Relaxed surfaces of FeNiPt (P3112)

Miller indices refer to the conventional cell with roughly a = 4.5 Å, c = 6.4 Å. A slab's termination, or an adsorbate's site, needn't be the most stable one. Unless it was free, the lattice is the bulk crystal's, which may come from another functional.

A (0001) slab (6 Fe, 6 Ni and 6 Pt atoms, net moment 25.4 μB), relaxed in r2SCAN:
18
Lattice="4.5316 0 0 -2.2658 3.9245 0 0 0 25.0301" pbc="T T F"
Pt 0.882 2.13 7.125
Fe -1.418 3.432 7.098
Ni 3.149 0.867 7.241
Fe 0.033 0.947 9.256
Ni 2.298 2.275 9.25
Pt 0.01 3.592 9.285
Ni 1.45 0.819 11.449
Pt -0.836 2.119 11.431
Fe 1.46 3.441 11.436
Ni 3.081 0.819 13.581
Pt 0.836 2.119 13.599
Fe -1.46 3.441 13.594
Pt -0.01 3.592 15.745
Fe -0.033 0.947 15.774
Ni 2.234 2.275 15.78
Ni 1.382 0.867 17.789
Pt -0.882 2.13 17.905
Fe 1.418 3.432 17.932

A (2-1-11) slab (15 Fe, 15 Ni and 15 Pt atoms, net moment 64.1 μB), relaxed in r2SCAN:
45
Lattice="7.849 0 0 3.9245 6.8704 0 0 0 22.9429" pbc="T T F"
Pt 2.103 0.283 7.132
Ni 4.724 0.3 7.203
Fe 7.363 0.277 7.167
Ni 10.122 4.783 7.219
Pt 7.525 4.859 7.191
Fe 3.44 2.49 7.281
Pt 6.074 2.525 7.268
Ni 8.683 2.595 7.318
Fe 4.862 4.851 7.293
Pt 9.983 6.415 9.241
Pt 3.604 4.084 9.342
Ni 6.21 4.122 9.331
Fe 8.788 4.105 9.338
Ni 4.754 6.418 9.271
Fe 7.362 6.381 9.254
Ni 4.756 1.748 9.351
Pt 2.127 1.781 9.425
Fe 7.383 1.79 9.38
Fe 3.458 5.652 11.427
Pt 6.058 5.651 11.406
Ni 8.681 5.651 11.399
Ni 0.832 1.019 11.544
Fe 3.458 1.018 11.516
Pt 6.058 1.019 11.537
Ni 2.265 3.335 11.471
Fe 4.88 3.335 11.471
Pt 7.521 3.335 11.471
Pt 9.976 4.889 13.518
Ni 6.21 2.547 13.612
Pt 3.604 2.585 13.601
Fe 8.788 2.565 13.605
Ni 4.756 4.922 13.592
Fe 7.383 4.879 13.563
Pt 2.134 0.255 13.702
Ni 4.754 0.252 13.672
Fe 7.362 0.289 13.689
Ni 8.683 4.074 15.625
Fe 4.862 1.818 15.65
Ni 2.273 1.886 15.724
Pt 6.074 4.144 15.675
Fe 3.44 4.18 15.662
Ni 4.724 6.37 15.74
Pt 7.525 1.81 15.751
Fe 7.363 6.393 15.776
Pt 9.952 6.387 15.811

A (10-10) slab (9 Fe, 9 Ni and 9 Pt atoms, net moment 39.5 μB), relaxed in r2SCAN with the first 9 atoms held:
27
Lattice="4.5316 0 0 0 6.4861 0 0 0 24.8282" pbc="T T F"
Pt 0 0 11.034
Fe 1.45 2.162 11.172
Fe 3.082 4.324 11.172
Ni 2.266 0 12.363
Pt 3.688 2.162 12.496
Pt 0.844 4.324 12.496
Fe 0 0 13.683
Ni 1.44 2.162 13.794
Ni 3.092 4.324 13.794
Pt 2.266 0 7.229
Fe 3.721 2.045 7.424
Fe 0.811 4.441 7.424
Ni 0 0 8.454
Pt 1.417 2.189 8.495
Pt 3.115 4.297 8.495
Fe 2.266 0 9.768
Ni 3.692 2.159 9.867
Ni 0.839 4.327 9.867
Pt 2.266 0 14.961
Fe 3.722 2.179 15.064
Fe 0.81 4.307 15.064
Ni 0 0 16.393
Pt 1.435 2.166 16.509
Pt 3.097 4.32 16.509
Fe 2.266 0 17.479
Ni 3.727 2.069 17.516
Ni 0.805 4.417 17.516

A (10-11) slab (12 Fe, 12 Ni and 12 Pt atoms, net moment 51.4 μB), relaxed in r2SCAN with the first 12 atoms held:
36
Lattice="4.5316 0 0 2.2658 7.5809 0 0 0 26.6266" pbc="T T F"
Pt 4.532 3.345 11.56
Pt 0.844 0.739 11.691
Ni 3.705 5.798 11.682
Ni 2.266 2.657 12.696
Ni 3.092 0.067 12.801
Fe 5.981 5.124 12.796
Fe 4.532 1.974 13.825
Pt 3.688 4.438 13.929
Fe 3.082 6.973 13.916
Pt 2.266 1.313 14.917
Ni 1.44 3.766 15.04
Pt 5.375 6.288 15.048
Pt 1.37 0.92 7.336
Fe 4.529 6.124 7.33
Fe 5.362 3.47 7.416
Pt 2.283 5.416 8.107
Pt 3.125 2.76 8.231
Ni 3.679 0.28 8.33
Ni 4.524 4.683 9.337
Ni 0.828 2.135 9.481
Fe 3.705 7.145 9.471
Fe 2.281 4.005 10.396
Fe 3.078 1.431 10.547
Pt 5.957 6.46 10.573
Ni 4.523 0.597 16.105
Fe 3.703 3.121 16.189
Ni 3.083 5.586 16.21
Pt 1.437 2.391 17.23
Fe 5.333 4.918 17.214
Fe 4.548 7.499 17.181
Ni 3.743 1.705 18.403
Pt 2.267 6.846 18.398
Pt 3.012 4.207 18.529
Ni 4.551 6.055 19.158
Fe 1.607 1.004 19.278
Ni 5.234 3.52 19.314
